Relaxed structures from a DFT study of the fcc Ir(111) / 7 atomic planes of N-terminated WC-type TaN(0001) / fcc Ir(111) junction

They can include metastable forms and reference structures, such as a clean host or a free molecule. Learned potentials proposed many of the starting structures, and made any amorphous part.

The stack (Ir160N52Ta39), relaxed in r2SCAN under constraints:
251
Lattice="10.7794 0 0 -5.3897 9.3352 0 0 0 43" pbc="T T F"
Ir 0 1.556 6.5
Ir 2.695 1.556 6.5
Ir 5.39 1.556 6.5
Ir 8.085 1.556 6.5
Ir -1.347 3.89 6.5
Ir 1.347 3.89 6.5
Ir 4.042 3.89 6.5
Ir 6.737 3.89 6.5
Ir -2.695 6.223 6.5
Ir 0 6.223 6.5
Ir 2.695 6.223 6.5
Ir 5.39 6.223 6.5
Ir -4.042 8.557 6.5
Ir -1.347 8.557 6.5
Ir 1.347 8.557 6.5
Ir 4.042 8.557 6.5
Ir 1.347 0.778 8.73
Ir 4.042 0.778 8.73
Ir 6.737 0.778 8.73
Ir 9.432 0.778 8.73
Ir 0 3.112 8.73
Ir 2.695 3.112 8.73
Ir 5.39 3.112 8.73
Ir 8.085 3.112 8.73
Ir -1.347 5.446 8.73
Ir 1.347 5.446 8.73
Ir 4.042 5.446 8.73
Ir 6.737 5.446 8.73
Ir -2.695 7.779 8.73
Ir 0 7.779 8.73
Ir 2.695 7.779 8.73
Ir 5.39 7.779 8.73
Ir 0.001 0.008 10.949
Ir 2.695 0.007 10.94
Ir 8.082 0.004 10.934
Ir -1.35 2.338 10.946
Ir 6.73 2.334 10.943
Ir 0.003 4.664 10.948
Ir 5.383 4.667 10.933
Ir 8.082 4.667 10.934
Ir -4.036 7.007 10.935
Ir -1.344 6.993 10.941
Ir 1.352 6.998 10.945
Ir 4.045 7.005 10.937
Ir -0.002 9.329 10.941
Ir 1.346 2.337 10.961
Ir 4.039 2.333 10.955
Ir 2.694 4.666 10.959
Ir -2.696 6.247 13.142
Ir 5.364 6.191 13.133
Ir 0.003 1.551 13.204
Ir 2.689 1.556 13.173
Ir 5.403 1.558 13.2
Ir 8.113 1.552 13.178
Ir -1.31 3.909 13.187
Ir 1.345 3.904 13.18
Ir 4.054 3.871 13.185
Ir 6.768 3.859 13.152
Ir -0.005 6.25 13.194
Ir 2.681 6.214 13.197
Ir 4.021 8.535 13.171
Ir -4.08 8.566 13.165
Ir -1.362 8.591 13.163
Ir 1.343 8.569 13.18
Ir 6.75 5.424 15.232
Ir 2.699 3.108 15.316
Ir 5.326 7.652 15.34
Ir -2.784 7.81 15.325
Ir 9.461 0.706 15.377
Ir 6.784 0.802 15.375
Ir 4.058 0.86 15.445
Ir 8.226 3.119 15.364
Ir -1.443 5.583 15.407
Ir 2.649 7.757 15.374
Ir -0.054 7.862 15.355
Ir 1.323 0.698 15.473
Ir 0.076 3.082 15.466
Ir 5.536 3.139 15.468
Ir 3.997 5.362 15.456
Ir 1.236 5.482 15.455
N 1.119 2.525 17.198
N -3.354 8.965 17.196
N 9.786 0.402 17.339
N 4.077 1.725 17.27
N 8.897 3.17 17.299
N 6.091 3.903 17.292
N 3.296 4.731 17.255
N 0.406 5.373 17.3
N -2.457 6.012 17.262
N 5.333 6.976 17.286
N -0.375 8.154 17.335
N 6.939 1.007 17.363
N 2.46 7.6 17.359
Ta 3.666 0.079 18.441
Ta 0.763 0.839 18.422
Ta 2.824 2.987 18.405
Ta -0.1 3.693 18.433
Ta 4.923 5.174 18.439
Ta -3.756 7.287 18.428
Ta 8.616 1.568 18.509
Ta 5.705 2.259 18.465
Ta 7.779 4.432 18.475
Ta 2.028 5.859 18.456
Ta -0.889 6.542 18.489
Ta 4.101 8.034 18.497
Ta 1.17 8.72 18.525
N 4.064 1.787 19.924
N 1.173 2.505 19.898
N 6.133 3.949 19.94
N 3.244 4.66 19.915
N 0.348 5.361 19.947
N -2.552 6.098 19.945
N 5.331 6.824 19.934
N -3.375 8.971 19.909
N 9.893 0.368 19.957
N 6.962 1.073 19.982
N -1.729 3.229 19.951
N 2.417 7.526 19.977
N -0.487 8.245 19.97
Ta 0.761 0.834 21.332
Ta 2.83 2.981 21.322
Ta -0.065 3.702 21.349
Ta 7.811 4.424 21.342
Ta 4.902 5.138 21.326
Ta -3.798 7.299 21.324
Ta 3.661 0.111 21.351
Ta 8.635 1.554 21.369
Ta 5.727 2.265 21.355
Ta 2.002 5.852 21.356
Ta -0.894 6.574 21.366
Ta 4.075 8.016 21.356
Ta 1.17 8.728 21.391
N 1.178 2.504 22.737
N 6.151 3.934 22.732
N 3.244 4.647 22.732
N -2.54 6.111 22.739
N 5.308 6.819 22.723
N -3.389 8.975 22.739
N 9.865 0.364 22.753
N 6.974 1.073 22.794
N 4.073 1.769 22.756
N -1.712 3.234 22.756
N 0.358 5.374 22.783
N 2.406 7.532 22.783
N -0.486 8.249 22.804
Ta 0.731 0.842 24.207
Ta 2.838 2.95 24.209
Ta 7.837 4.442 24.202
Ta 4.903 5.126 24.184
Ta -3.818 7.315 24.188
Ta 4.047 8.003 24.24
Ta 3.631 0.102 24.266
Ta 8.654 1.586 24.259
Ta 5.758 2.269 24.256
Ta -0.025 3.696 24.256
Ta 2.008 5.821 24.256
Ta -0.894 6.581 24.271
Ta 1.166 8.732 24.301
N 6.199 4.016 25.346
N 5.292 6.755 25.336
N 9.826 0.312 25.398
N 4.122 1.779 25.413
N 1.255 2.416 25.43
N -1.708 3.387 25.41
N 3.356 4.564 25.367
N -2.65 6.151 25.357
N 2.423 7.463 25.429
N -3.544 8.921 25.391
N 7.031 1.136 25.456
N 0.381 5.379 25.492
N -0.537 8.264 25.501
Ir 7.765 1.789 27.239
Ir 5.005 1.907 27.242
Ir -0.309 6.454 27.204
Ir -1.55 8.837 27.239
Ir 3.908 8.906 27.234
Ir 2.326 2.017 27.259
Ir 6.41 4.184 27.328
Ir 3.708 4.291 27.347
Ir -2.948 6.467 27.322
Ir 2.428 6.624 27.263
Ir 5.155 6.564 27.325
Ir -4.181 8.882 27.332
Ir -1.691 4.077 27.357
Ir 0.984 4.243 27.392
Ir 1.078 8.872 27.385
Ir -0.254 1.856 27.46
Ir 2.456 0.336 29.509
Ir 5.111 0.331 29.521
Ir 7.821 0.299 29.516
Ir 10.535 0.289 29.544
Ir 6.447 2.641 29.501
Ir 3.761 2.675 29.502
Ir -0.317 4.995 29.536
Ir 2.405 5.02 29.54
Ir 5.107 4.997 29.521
Ir 7.785 4.962 29.529
Ir -1.621 7.312 29.493
Ir 1.063 7.32 29.525
Ir 3.779 7.322 29.501
Ir 6.488 7.314 29.52
Ir 9.133 2.618 29.563
Ir 1.076 2.673 29.553
Ir 6.46 1.094 31.74
Ir -0.278 8.1 31.739
Ir 2.415 8.096 31.745
Ir 1.069 1.096 31.764
Ir 3.769 1.093 31.751
Ir 9.149 1.095 31.765
Ir -0.27 3.434 31.764
Ir 2.422 3.421 31.758
Ir 5.118 3.426 31.754
Ir 7.811 3.433 31.761
Ir -1.623 5.771 31.751
Ir 1.071 5.769 31.76
Ir 3.764 5.757 31.76
Ir 6.459 5.767 31.765
Ir -2.974 8.102 31.751
Ir 5.107 8.098 31.756
Ir -0.276 1.874 33.969
Ir 2.419 1.874 33.969
Ir 5.113 1.874 33.969
Ir 7.808 1.874 33.969
Ir -1.624 4.207 33.969
Ir 1.071 4.207 33.969
Ir 3.766 4.207 33.969
Ir 6.461 4.207 33.969
Ir -2.971 6.541 33.969
Ir -0.276 6.541 33.969
Ir 2.419 6.541 33.969
Ir 5.113 6.541 33.969
Ir -4.318 8.875 33.969
Ir -1.624 8.875 33.969
Ir 1.071 8.875 33.969
Ir 3.766 8.875 33.969
Ir 2.419 0.318 36.199
Ir 5.113 0.318 36.199
Ir 7.808 0.318 36.199
Ir 10.503 0.318 36.199
Ir 1.071 2.651 36.199
Ir 3.766 2.651 36.199
Ir 6.461 2.651 36.199
Ir 9.156 2.651 36.199
Ir -0.276 4.985 36.199
Ir 2.419 4.985 36.199
Ir 5.113 4.985 36.199
Ir 7.808 4.985 36.199
Ir -1.624 7.319 36.199
Ir 1.071 7.319 36.199
Ir 3.766 7.319 36.199
Ir 6.461 7.319 36.199

One of the parted halves (Ir77N52Ta39), relaxed in r2SCAN with the first 32 atoms held:
168
Lattice="10.7794 0 0 -5.3897 9.3352 0 0 0 43" pbc="T T F"
Ir 0 1.556 6.5
Ir 2.695 1.556 6.5
Ir 5.39 1.556 6.5
Ir 8.085 1.556 6.5
Ir -1.347 3.89 6.5
Ir 1.347 3.89 6.5
Ir 4.042 3.89 6.5
Ir 6.737 3.89 6.5
Ir -2.695 6.223 6.5
Ir 0 6.223 6.5
Ir 2.695 6.223 6.5
Ir 5.39 6.223 6.5
Ir -4.042 8.557 6.5
Ir -1.347 8.557 6.5
Ir 1.347 8.557 6.5
Ir 4.042 8.557 6.5
Ir 1.347 0.778 8.73
Ir 4.042 0.778 8.73
Ir 6.737 0.778 8.73
Ir 9.432 0.778 8.73
Ir 0 3.112 8.73
Ir 2.695 3.112 8.73
Ir 5.39 3.112 8.73
Ir 8.085 3.112 8.73
Ir -1.347 5.446 8.73
Ir 1.347 5.446 8.73
Ir 4.042 5.446 8.73
Ir 6.737 5.446 8.73
Ir -2.695 7.779 8.73
Ir 0 7.779 8.73
Ir 2.695 7.779 8.73
Ir 5.39 7.779 8.73
Ir 1.337 2.331 10.944
Ir 4.034 2.327 10.923
Ir 6.735 2.331 10.929
Ir 9.428 2.335 10.948
Ir -2.692 4.673 10.948
Ir -0.002 4.671 10.948
Ir 2.698 4.668 10.938
Ir 5.391 4.666 10.936
Ir -1.348 7.001 10.949
Ir 4.044 7.003 10.938
Ir -2.704 9.333 10.941
Ir 0 9.331 10.928
Ir 2.696 9.331 10.933
Ir 5.38 9.328 10.947
Ir 1.355 7 10.951
Ir 6.734 7.004 10.951
Ir 5.374 1.536 13.146
Ir 4.074 3.892 13.146
Ir 8.062 1.497 13.176
Ir -0.066 1.577 13.209
Ir 2.656 1.588 13.164
Ir -1.356 3.916 13.188
Ir 1.337 3.929 13.179
Ir 6.779 3.892 13.17
Ir 0.009 6.216 13.192
Ir 5.427 6.248 13.188
Ir -2.679 6.255 13.19
Ir 2.756 6.25 13.213
Ir -1.37 8.55 13.177
Ir 1.336 8.509 13.169
Ir 4.047 8.533 13.162
Ir -4.078 8.589 13.203
Ir 6.66 0.642 15.298
Ir 3.965 0.802 15.313
Ir 5.454 3.061 15.314
Ir 2.738 3.208 15.325
Ir 4.264 5.43 15.33
Ir 9.301 0.419 15.369
Ir 1.221 0.96 15.354
Ir 8.154 2.921 15.39
Ir -0.018 3.432 15.391
Ir 7 5.369 15.373
Ir 1.53 5.615 15.409
Ir -0.162 7.681 15.359
Ir -2.863 7.899 15.383
N 1.994 6.501 17.134
N 4.084 8.729 17.089
N 6.577 0.161 17.223
N 0.878 1.47 17.236
N 8.636 2.279 17.21
N -0.087 4.366 17.155
N -2.962 5.131 17.165
N 4.834 5.814 17.174
N -0.868 7.228 17.157
N -3.742 7.972 17.162
N 3.727 0.809 17.28
N 5.685 2.946 17.281
N 2.846 3.601 17.272
Ta 8.263 0.575 18.341
Ta 1.586 4.865 18.35
Ta -1.299 5.576 18.349
Ta 6.55 6.302 18.323
Ta 3.649 7.059 18.297
Ta 0.782 7.745 18.318
Ta -5.042 9.152 18.32
Ta 5.35 1.278 18.43
Ta 2.436 1.982 18.43
Ta -0.45 2.706 18.361
Ta 7.404 3.462 18.364
Ta 4.494 4.173 18.4
Ta -2.113 8.433 18.353
N 6.59 0.085 19.845
N 8.667 2.245 19.836
N -0.054 4.39 19.83
N 7.817 5.105 19.828
N 4.915 5.837 19.826
N 2.01 6.557 19.807
N -0.882 7.26 19.823
N -3.79 7.969 19.814
N 4.096 8.707 19.806
N 3.681 0.79 19.875
N 0.778 1.52 19.854
N 5.754 2.966 19.871
N 2.842 3.684 19.868
Ta 8.243 0.564 21.238
Ta 1.602 4.876 21.247
Ta -1.298 5.589 21.237
Ta 6.578 6.308 21.232
Ta 3.675 7.03 21.217
Ta 0.776 7.743 21.234
Ta -2.126 8.455 21.247
Ta -5.029 9.178 21.229
Ta 5.341 1.279 21.273
Ta 2.432 1.997 21.275
Ta -0.467 2.717 21.25
Ta 7.411 3.439 21.255
Ta 4.505 4.162 21.263
N 6.588 0.077 22.626
N 3.677 0.793 22.644
N 0.768 1.512 22.63
N 8.655 2.236 22.628
N 5.753 2.964 22.643
N 2.843 3.683 22.641
N -0.056 4.397 22.627
N 7.821 5.117 22.621
N 4.919 5.845 22.615
N 2.021 6.555 22.612
N -0.882 7.263 22.62
N -3.791 7.98 22.614
N 4.094 8.697 22.605
Ta 8.238 0.557 24.198
Ta 5.335 1.274 24.227
Ta 2.43 1.989 24.227
Ta -0.474 2.706 24.21
Ta 7.401 3.435 24.213
Ta 4.505 4.151 24.218
Ta 1.605 4.864 24.208
Ta -1.299 5.589 24.203
Ta 6.576 6.312 24.192
Ta 3.682 7.026 24.183
Ta 0.783 7.741 24.197
Ta -2.123 8.458 24.205
Ta -5.031 9.171 24.191
N 6.589 0.074 25.214
N 3.686 0.791 25.23
N 0.779 1.508 25.216
N 8.652 2.231 25.213
N 5.752 2.945 25.228
N 2.852 3.661 25.225
N -0.051 4.381 25.21
N 7.829 5.102 25.207
N 4.924 5.818 25.203
N 2.027 6.533 25.2
N -0.869 7.254 25.206
N -3.773 7.975 25.203
N 4.097 8.693 25.197

One of the parted halves (Ir80), relaxed in r2SCAN with the first 32 atoms held:
80
Lattice="10.7794 0 0 -5.3897 9.3352 0 0 0 43" pbc="T T F"
Ir 1.428 0.635 33.77
Ir 4.122 0.635 33.77
Ir 6.817 0.635 33.77
Ir 9.512 0.635 33.77
Ir 0.08 2.968 33.77
Ir 2.775 2.968 33.77
Ir 5.47 2.968 33.77
Ir 8.165 2.968 33.77
Ir -1.267 5.302 33.77
Ir 1.428 5.302 33.77
Ir 4.122 5.302 33.77
Ir 6.817 5.302 33.77
Ir -2.615 7.636 33.77
Ir 0.08 7.636 33.77
Ir 2.775 7.636 33.77
Ir 5.47 7.636 33.77
Ir 0.08 1.413 36
Ir 2.775 1.413 36
Ir 5.47 1.413 36
Ir 8.165 1.413 36
Ir -1.267 3.746 36
Ir 1.428 3.746 36
Ir 4.122 3.746 36
Ir 6.817 3.746 36
Ir -2.615 6.08 36
Ir 0.08 6.08 36
Ir 2.775 6.08 36
Ir 5.47 6.08 36
Ir -3.962 8.414 36
Ir -1.267 8.414 36
Ir 1.428 8.414 36
Ir 4.122 8.414 36
Ir 1.43 0.634 27.14
Ir 4.125 0.634 27.139
Ir 6.82 0.634 27.139
Ir 9.515 0.634 27.14
Ir 0.083 2.968 27.14
Ir 2.777 2.968 27.14
Ir 5.472 2.968 27.139
Ir 8.167 2.968 27.139
Ir -1.265 5.302 27.14
Ir 1.43 5.302 27.14
Ir 4.125 5.302 27.14
Ir 6.82 5.302 27.139
Ir -2.612 7.636 27.14
Ir 0.083 7.635 27.139
Ir 2.778 7.636 27.14
Ir 5.472 7.636 27.14
Ir 0.078 1.412 29.326
Ir 2.773 1.413 29.325
Ir 5.467 1.413 29.324
Ir 8.162 1.412 29.325
Ir -1.27 3.746 29.325
Ir 1.425 3.746 29.325
Ir 4.12 3.746 29.325
Ir 6.815 3.746 29.324
Ir -2.617 6.08 29.325
Ir 0.078 6.08 29.325
Ir 2.773 6.08 29.325
Ir 5.468 6.08 29.325
Ir -3.964 8.414 29.325
Ir -1.27 8.414 29.325
Ir 1.425 8.414 29.325
Ir 4.12 8.414 29.326
Ir 1.427 2.191 31.552
Ir 4.121 2.191 31.552
Ir 6.816 2.191 31.551
Ir 9.511 2.191 31.552
Ir 0.079 4.524 31.551
Ir 2.774 4.525 31.552
Ir 5.469 4.524 31.551
Ir 8.164 4.525 31.552
Ir -1.268 6.858 31.552
Ir 1.426 6.858 31.551
Ir 4.121 6.858 31.552
Ir 6.816 6.858 31.552
Ir -2.616 9.192 31.552
Ir 0.079 9.192 31.551
Ir 2.774 9.192 31.552
Ir 5.469 9.192 31.552
